Relaxed structures from a DFT study of the etch step (*O)3SiF + CF4(g) → (*O)2SiF2 + *OCF3 (CF4 breaking the Si-O back bond) on α-cristobalite SiO2(101) with 4.9 single silanols per nm²

They can include metastable forms, forms that only their symmetry keeps from distorting, and reference structures, such as a clean host or a free molecule. Many lattices were held, and may come from another functional. Learned potentials proposed many of the starting structures, and made any amorphous part.

A slab (1 C, 5 F, 15 H, 63 O and 32 Si atoms), relaxed in r2SCAN+rVV10 with the first 40 atoms held:
116
Lattice="12.8567 0 0 -2.0524 12.6918 0 0 0 25" pbc="T T F"
H 7.08 2.814 6
H 3.353 5.987 6
H -0.375 9.16 6
H 8.755 12.333 6
H 1.73 0.184 6.474
H 10.859 3.357 6.474
H 7.132 6.53 6.474
H 3.405 9.703 6.474
O 5.86 1.102 7.332
O 2.133 4.275 7.332
O 11.262 7.448 7.332
O 7.535 10.621 7.332
Si 6.589 2.542 7.355
Si 2.862 5.715 7.355
Si -0.866 8.888 7.355
Si 8.264 12.061 7.355
Si 2.254 0.295 7.843
O 9.267 0.518 7.774
Si 11.383 3.467 7.843
O 5.539 3.691 7.774
Si 7.656 6.64 7.843
O 1.812 6.864 7.774
Si 3.929 9.813 7.843
O 10.941 10.037 7.774
O 0 2.816 7.898
O 9.129 5.989 7.898
O 5.402 9.162 7.898
O 1.675 12.335 7.898
Si 5.232 0.017 8.345
O 2.383 1.84 8.29
Si 1.505 3.19 8.345
O 11.512 5.013 8.29
Si 10.634 6.363 8.345
O 7.785 8.186 8.29
Si 6.907 9.536 8.345
O 4.058 11.358 8.29
O 7.806 2.577 8.414
O 4.078 5.75 8.414
O 0.351 8.923 8.414
O 9.481 12.096 8.414
Si 1.646 8.06 8.848
Si 10.771 11.236 8.845
Si 9.102 1.715 8.851
O 10.412 2.66 8.858
Si 5.376 4.892 8.853
O 6.678 5.847 8.861
O 2.952 9.019 8.87
O -0.773 12.184 8.868
O 1.609 3.906 9.784
O 10.72 7.072 9.791
O 6.919 10.161 9.838
O 5.239 0.576 9.874
O 5.197 4.298 10.346
O 1.433 7.432 10.321
O 10.471 10.673 10.324
O 8.949 1.155 10.38
O 0.453 2.137 11.235
O 9.094 5.607 11.16
Si 10.061 6.893 11.246
Si 4.582 0.31 11.329
Si 1.079 3.624 11.27
O 5.608 8.386 11.262
Si 6.333 9.83 11.3
O 1.733 11.593 11.315
O -0.055 4.701 11.648
O 9.166 8.168 11.623
O 3.624 1.546 11.706
Si 9.718 1.631 11.719
O 5.237 10.963 11.694
O 9.867 3.227 11.771
Si 5.804 4.438 11.845
Si 1.967 7.602 11.838
O -0.368 10.047 11.83
Si 11.085 10.836 11.808
O 11.121 0.87 11.897
O 7.305 3.846 11.919
O 3.459 7.002 11.974
Si 8.802 4.392 12.178
O 2.029 9.16 12.239
O -1.47 12.384 12.153
Si 12.677 1.096 12.276
O 2.283 3.71 12.338
O 5.861 5.988 12.295
O 11.228 6.716 12.346
Si 4.994 7.342 12.349
Si 1.104 10.48 12.326
O 7.471 9.939 12.431
O 5.74 0.2 12.49
Si 3.503 2.741 12.808
O 4.871 3.589 12.848
Si -0.33 5.853 12.753
O 0.971 6.81 12.836
Si 8.849 9.193 12.838
O 10.058 10.262 12.908
O 8.811 1.211 13.046
Si 4.56 11.638 12.968
O 8.949 4.838 13.722
F 3.627 10.573 13.71
O 0.051 1.739 13.764
O 5.172 7.942 13.849
O 0.926 11.068 13.825
H 9.836 4.965 14.085
H 4.57 8.636 14.135
F 5.55 11.938 14.139
O -0.721 5.179 14.181
C 9.293 1.288 14.292
O 3.227 2.164 14.29
O 8.731 8.489 14.281
H 2.353 1.78 14.428
F 10.189 2.31 14.438
H -0.241 4.385 14.436
H 1.7 11.11 14.39
H 12.363 1.387 14.476
H 7.915 8.024 14.492
F 9.974 0.18 14.647
F 8.324 1.498 15.168

A slab (1 C, 5 F, 15 H, 63 O and 32 Si atoms), relaxed in r2SCAN+rVV10 with the first 40 atoms held:
116
Lattice="12.8567 0 0 -2.0524 12.6918 0 0 0 25" pbc="T T F"
H 7.08 2.814 6
H 3.353 5.987 6
H -0.375 9.16 6
H 8.755 12.333 6
H 1.73 0.184 6.474
H 10.859 3.357 6.474
H 7.132 6.53 6.474
H 3.405 9.703 6.474
O 5.86 1.102 7.332
O 2.133 4.275 7.332
O 11.262 7.448 7.332
O 7.535 10.621 7.332
Si 6.589 2.542 7.355
Si 2.862 5.715 7.355
Si -0.866 8.888 7.355
Si 8.264 12.061 7.355
Si 2.254 0.294 7.843
O 9.266 0.518 7.774
Si 11.383 3.467 7.843
O 5.539 3.691 7.774
Si 7.656 6.64 7.843
O 1.812 6.864 7.774
Si 3.929 9.813 7.843
O 10.942 10.037 7.774
O 0 2.816 7.898
O 9.129 5.989 7.898
O 5.402 9.162 7.898
O 1.675 12.335 7.898
Si 5.232 0.017 8.345
O 2.383 1.84 8.29
Si 1.505 3.19 8.345
O 11.512 5.013 8.29
Si 10.634 6.363 8.345
O 7.785 8.186 8.29
Si 6.907 9.536 8.345
O 4.058 11.358 8.29
O 7.806 2.577 8.414
O 4.078 5.75 8.414
O 0.351 8.923 8.414
O 9.48 12.096 8.414
Si 9.104 1.716 8.856
O 10.412 2.664 8.86
Si 5.375 4.891 8.853
O 6.678 5.845 8.862
Si 1.649 8.059 8.857
O 2.952 9.021 8.87
Si 10.771 11.238 8.851
O -0.77 12.18 8.868
O 1.609 3.914 9.779
O 10.73 7.069 9.789
O 6.894 10.167 9.835
O 5.245 0.569 9.874
O 5.186 4.286 10.341
O 1.458 7.442 10.339
O 10.453 10.715 10.344
O 8.952 1.18 10.393
O 9.025 5.636 11.117
O 0.395 2.12 11.158
Si 1.018 3.608 11.236
Si 10.028 6.896 11.22
O 5.594 8.363 11.242
Si 4.565 0.29 11.312
Si 6.273 9.83 11.282
O 1.686 11.589 11.284
O -0.114 4.693 11.598
O 9.15 8.192 11.567
O 3.599 1.531 11.666
O 5.149 10.934 11.667
Si 9.67 1.674 11.756
O 9.815 3.276 11.799
Si 11.019 10.88 11.848
Si 5.752 4.437 11.853
Si 1.927 7.615 11.882
O -0.433 10.097 11.893
O 11.078 0.95 11.993
O 7.26 3.87 11.976
O 3.428 7.061 12.091
Si 8.754 4.447 12.176
O -1.541 12.421 12.231
Si 12.644 1.162 12.313
O 2.208 3.688 12.332
O 5.8 5.981 12.301
O 11.169 6.704 12.349
O 1.929 9.17 12.29
Si 1.054 10.518 12.34
Si 4.984 7.371 12.384
O 7.415 9.964 12.411
O 5.694 0.185 12.497
Si -0.387 5.82 12.73
Si 3.433 2.72 12.754
O 4.796 3.577 12.836
O 0.908 6.783 12.829
Si 8.776 9.185 12.786
O 9.976 10.26 12.918
O 8.721 1.254 13.045
Si 4.502 11.599 12.968
O 8.969 5.002 13.687
F 3.552 10.585 13.723
O 0.003 1.876 13.76
O 5.151 8.045 13.845
O 0.967 11.189 13.822
H 0.906 1.84 14.116
H 9.852 4.88 14.066
O -0.782 5.095 14.133
F 5.537 11.901 14.097
O 2.975 2.092 14.189
H 6.045 8.125 14.202
O 8.448 8.375 14.152
C 9.156 1.356 14.314
H -0.447 4.199 14.275
H 8.874 7.524 14.304
H 1.659 10.908 14.426
H 3.398 1.275 14.474
F 9.996 2.414 14.481
F 9.841 0.279 14.71
F 8.129 1.544 15.138
